Relaxed crystal structures

BaLaSn2N3 (R-3m), relaxed in r2SCAN:
{"group": "R-3m", "cell": {"a": 6.017, "c": 13.921}, "sites": [["Ba", "3a", 0, 0, 0], ["La", "3b", 0, 0, 0.5], ["Sn", "6c", 0, 0, 0.2457], ["N", "9d", 0.5, 0, 0.5]]}

BaLaSn2N3 (C2/m), relaxed in r2SCAN:
{"group": "C2/m", "cell": {"a": 5.914, "b": 10.721, "c": 9.873, "beta": 97.49}, "sites": [["La", "4g", 0, 0.3427, 0], ["Ba", "4i", 0.7247, 0, 0.3525], ["Sn", "8j", 0.6995, 0.3434, 0.2711], ["N", "4i", 0.3424, 0, 0.1582], ["N", "8j", 0.8534, 0.1914, 0.1712]]}

BaLaSn2N3 (C2/m), relaxed in r2SCAN:
{"group": "C2/m", "cell": {"a": 6.178, "b": 10.799, "c": 9.396, "beta": 109.7}, "sites": [["La", "4g", 0, 0.3329, 0], ["Ba", "4i", 0.1372, 0, 0.2745], ["Sn", "8j", 0.1662, 0.3393, 0.3462], ["N", "4i", 0.537, 0, 0.1851], ["N", "8j", 0.8687, 0.2303, 0.2124]]}

BaLaSn2N3 (P1), relaxed in r2SCAN:
{"group": "P1", "cell": {"a": 4.522, "b": 5.276, "c": 74.038, "alpha": 88.84, "beta": 91.43, "gamma": 90.01}, "sites": [["La", "1a", 0.965, 0, 0], ["La", "1a", 0.4497, 0.4926, 0.0262], ["La", "1a", 0.017, -0.0151, 0.0533], ["La", "1a", 0.5643, 0.4784, 0.0765], ["La", "1a", 1.0938, -0.0294, 0.1044], ["La", "1a", 0.5559, 0.4631, 0.131], ["La", "1a", 0.0731, -0.0444, 0.1579], ["La", "1a", 0.6273, 0.4485, 0.1833], ["La", "1a", 1.1508, -0.059, 0.2101], ["La", "1a", 0.6172, 0.4336, 0.2335], ["N", "1a", 0.102, 0.5013, -0.0045], ["N", "1a", 0.8924, 0.4984, 1.0057], ["N", "1a", 0.5077, -0.0041, 0.0144], ["N", "1a", 0.2975, -0.0076, 0.0269], ["N", "1a", 0.8711, 0.487, 0.0461], ["N", "1a", 0.12, 0.4841, 0.0561], ["N", "1a", 0.449, -0.0207, 0.0734], ["N", "1a", 0.6932, -0.0236, 0.0836], ["N", "1a", 0.2122, 0.4717, 0.1005], ["N", "1a", 0.9803, 0.469, 0.11], ["N", "1a", 0.6776, -0.0354, 0.1259], ["N", "1a", 0.445, -0.0382, 0.1355], ["N", "1a", 0.9552, 0.4573, 0.1524], ["N", "1a", 0.2026, 0.4546, 0.1617], ["N", "1a", 0.5085, -0.0502, 0.1789], ["N", "1a", 0.7545, -0.0529, 0.1886], ["N", "1a", 0.2896, 0.442, 0.2066], ["N", "1a", 1.0552, 0.4386, 0.2176], ["N", "1a", 0.7222, -0.0647, 0.2318], ["N", "1a", 0.4845, -0.0718, 0.2409], ["N", "1a", 0.2759, 0.0094, 0.9661], ["N", "1a", 0.4943, 0.0075, 0.9733], ["N", "1a", -0.1764, 0.5134, 0.9516], ["N", "1a", 0.9943, 0.516, 0.9414], ["N", "1a", 0.307, 0.0235, 0.9133], ["N", "1a", 0.498, 1.021, 0.9227], ["N", "1a", -0.1968, 0.5286, 0.8947], ["N", "1a", 0.9833, 0.5313, 0.8852], ["N", "1a", 0.301, 0.0398, 0.858], ["N", "1a", 0.4757, 1.0359, 0.8685], ["Ba", "1a", 0.0695, -0.0802, 0.2654], ["Ba", "1a", 0.5892, -0.0597, 0.3205], ["Ba", "1a", 0.1141, -0.0551, 0.3798], ["Ba", "1a", 0.6376, -0.0383, 0.4369], ["Ba", "1a", 0.1614, -0.0251, 0.4947], ["Ba", "1a", 0.6851, -0.0105, 0.5523], ["Ba", "1a", 0.2087, 0.0042, 0.6099], ["Ba", "1a", 0.7325, 0.0184, 0.6676], ["Ba", "1a", 0.256, 0.0355, 0.7247], ["Ba", "1a", 0.7807, 0.0635, 0.7843], ["Sn", "1a", 0.5732, 0.3821, 0.2816], ["Sn", "1a", 0.0821, 0.5086, 0.3037], ["Sn", "1a", 0.0987, 0.3248, 0.3419], ["Sn", "1a", 0.606, 0.5524, 0.3598], ["Sn", "1a", 0.6219, 0.3505, 0.3986], ["Sn", "1a", 0.1298, 0.5595, 0.4179], ["Sn", "1a", 0.1457, 0.36, 0.4565], ["Sn", "1a", 0.6534, 0.5759, 0.4753], ["Sn", "1a", 0.6693, 0.3756, 0.514], ["Sn", "1a", 0.1771, 0.5895, 0.533], ["Sn", "1a", 0.193, 0.39, 0.5716], ["Sn", "1a", 0.7008, 0.6041, 0.5906], ["Sn", "1a", 0.7167, 0.4039, 0.6292], ["Sn", "1a", 0.2245, 0.6199, 0.6481], ["Sn", "1a", 0.2402, 0.4216, 0.6865], ["Sn", "1a", 0.7482, 0.6321, 0.7057], ["Sn", "1a", 0.764, 0.4354, 0.7442], ["Sn", "1a", 0.2715, 0.6587, 0.7625], ["Sn", "1a", 0.2879, 0.5393, 0.8011], ["Sn", "1a", 0.7973, 0.5539, 0.8238]]}

BaLaSn2N3 (Cmcm), relaxed in r2SCAN:
{"group": "Cmcm", "cell": {"a": 8.183, "b": 11.305, "c": 6.038}, "sites": [["Ba", "4c", 0, 0.1016, 0.25], ["La", "4c", 0, 0.6111, 0.25], ["Sn", "8g", 0.2439, 0.3678, 0.25], ["N", "4c", 0, 0.839, 0.25], ["N", "8e", 0.2969, 0, 0]]}
